Relaxed structures from a DFT study of Al on Zn's site next to Mg on Zn's site in InGaZnO4 (P2/m); Ga and Zn ordered in rows

They can include metastable forms, forms that only their symmetry keeps from distorting, and reference structures, such as a clean host or a free molecule. Many lattices were held, and may come from another functional. Learned potentials proposed many of the starting structures, and made any amorphous part.

A supercell with the defect (1 Al, 24 Ga, 24 In, 1 Mg, 96 O and 22 Zn atoms, charge +1), relaxed in r2SCAN:
168
Lattice="-6.6269 -7.6318 8.5523 -6.6422 7.5823 -8.6074 -3.3892 -9.5682 -8.6349" pbc="T T T"
O -9.963 -1.942 -15.083
Ga -8.38 -2.913 -14.654
O -13.33 -5.79 -12.848
O -6.738 -5.755 -12.82
O -8.392 -2.913 -12.77
O -10.006 -0.102 -12.764
O -9.995 -5.762 -12.711
O -11.627 -2.905 -12.681
O -8.306 2.803 -12.669
In -11.678 -4.841 -11.689
In -8.366 -4.834 -11.641
In -10.018 -1.977 -11.575
In -6.687 -1.951 -11.641
In -8.332 0.896 -11.637
O -11.704 -6.761 -10.699
O -6.715 -3.876 -10.658
O -8.365 -6.743 -10.556
O -8.354 -1.019 -10.632
O -10.022 -3.897 -10.532
Ga -13.389 -9.609 -8.66
Zn -11.687 -6.738 -8.72
Zn -5.037 -6.723 -8.69
Zn -6.685 -3.873 -8.669
Ga -6.693 -9.574 -8.613
Ga -8.375 -6.736 -8.613
Ga -10.027 -3.885 -8.583
Zn -8.335 -1.014 -8.645
Ga -5.026 -0.997 -8.587
Ga -6.678 1.853 -8.583
Ga -8.298 4.718 -8.582
O -13.398 -7.727 -8.439
O -6.748 -7.695 -8.412
O -8.401 -4.853 -8.415
O -10.056 -1.997 -8.423
O -6.694 3.739 -8.389
O -9.985 -7.658 -8.318
O -11.642 -4.81 -8.306
O -4.975 -4.799 -8.295
O -6.626 -1.935 -8.289
O -8.285 0.932 -8.28
O -13.44 -9.651 -6.549
O -6.705 -9.615 -6.507
O -15.081 -6.8 -6.544
O -8.385 -6.753 -6.467
O -10.04 -3.895 -6.466
O -11.685 -1.039 -6.458
O -8.336 4.737 -6.472
O -9.964 -9.561 -6.391
O -11.627 -6.709 -6.362
O -4.939 -6.704 -6.389
O -3.397 -3.869 -6.437
O -5.044 -1.013 -6.436
O -6.693 1.851 -6.429
O -4.937 4.816 -6.418
O -13.271 -3.848 -6.348
O -6.614 -3.835 -6.345
O -8.27 -0.973 -6.344
O -9.923 1.893 -6.333
Ga -8.339 -10.521 -6.184
Ga -10.001 -7.671 -6.176
Ga -11.652 -4.82 -6.164
Zn -11.688 -10.534 -6.128
Zn -13.338 -7.695 -6.126
Zn -6.679 -7.666 -6.085
Zn -8.33 -4.815 -6.072
Ga -4.996 -4.802 -6.143
Zn -9.981 -1.96 -6.053
Ga -6.648 -1.943 -6.139
Ga -8.302 0.918 -6.143
Zn -5.028 -10.509 -6.022
Ga -3.368 -7.665 -6.044
Zn -3.344 -1.935 -6.042
Zn -4.988 0.92 -6.047
Zn -6.641 3.782 -6.049
O -8.337 -10.514 -4.246
O -10 -7.676 -4.237
O -11.647 -4.816 -4.221
O -5.005 -4.822 -4.204
O -13.284 -1.946 -4.192
O -6.653 -1.946 -4.199
O -8.305 0.91 -4.202
O -9.996 -13.376 -4.129
O -11.663 -10.51 -4.144
O -13.314 -7.682 -4.14
O -6.643 -7.651 -4.107
O -8.307 -4.794 -4.095
O -9.956 -1.944 -4.08
O -3.315 -1.92 -4.058
O -11.626 0.893 -4.066
O -4.959 0.932 -4.061
In -11.675 -12.434 -3.14
In -8.352 -12.424 -3.121
In -10.003 -9.575 -3.116
In -6.687 -9.562 -3.082
In -11.652 -6.726 -3.119
In -8.334 -6.714 -3.099
In -13.286 -3.868 -3.086
In -9.982 -3.861 -3.071
In -6.661 -3.852 -3.083
In -3.342 -3.839 -3.064
In -8.303 -0.996 -3.077
In -4.989 -0.986 -3.052
In -9.956 1.863 -3.096
In -6.64 1.871 -3.068
In -3.323 1.89 -3.056
In -5.025 -6.7 -3.04
In -11.62 -1.016 -3.046
In -1.673 -0.966 -3.042
O -11.706 -14.35 -2.121
O -6.714 -11.483 -2.087
O -8.361 -8.628 -2.09
O -10.008 -5.785 -2.086
O -5.018 -2.911 -2.058
O -6.664 -0.048 -2.051
O -8.349 -14.331 -1.995
O -10.007 -11.477 -1.996
O -11.651 -8.623 -1.982
O -13.296 -5.78 -1.975
O -3.371 -5.752 -2.045
O -11.649 -2.927 -2.037
O -8.306 -2.899 -1.951
O -9.953 -0.034 -1.958
O -5.039 -8.601 -1.925
O -6.676 -5.753 -1.946
O -1.675 -2.859 -1.909
O -3.306 -0.022 -1.91
Ga -8.379 -14.361 -0.057
Ga -10.01 -11.485 -0.051
Zn -6.702 -11.471 -0.101
Zn -8.337 -8.609 -0.107
Zn -9.977 -5.754 -0.107
Zn -3.348 -5.726 -0.062
Zn -4.994 -2.879 -0.081
Zn -6.648 -0.032 -0.069
Ga -5.035 -8.606 0.024
Ga -6.675 -5.754 -0.001
Mg -11.632 -2.891 -0.049
Ga -8.319 -2.906 -0.014
O -9.965 -15.416 0.098
O -11.707 -0.898 0.115
O -8.409 -12.48 0.157
O -10.039 -9.605 0.161
O -11.685 -6.744 0.174
O -5.056 -6.718 0.199
O -6.7 -3.868 0.199
O -8.382 -1.014 0.193
O -1.557 -0.902 0.173
O -6.642 -9.54 0.303
O -8.28 -6.681 0.301
O -9.931 -3.816 0.28
O -3.272 -3.779 0.318
O -4.913 -0.941 0.306
O -8.337 -2.904 2.141
O -6.687 -5.764 2.152
O -8.264 -8.572 2.265
O -9.907 -5.713 2.258
O -4.921 -2.836 2.259
Ga -8.292 -6.688 2.447
Ga -9.942 -3.826 2.429
Zn -8.331 -12.433 2.506
Ga -6.653 -9.545 2.455
Zn -6.631 -3.825 2.524
Ga -3.303 -3.799 2.455
Zn -4.989 -6.685 2.555
O -8.278 -6.698 4.406
In -6.634 -5.719 5.534
O -6.664 -7.643 6.645
Al -6.616 -7.621 8.481
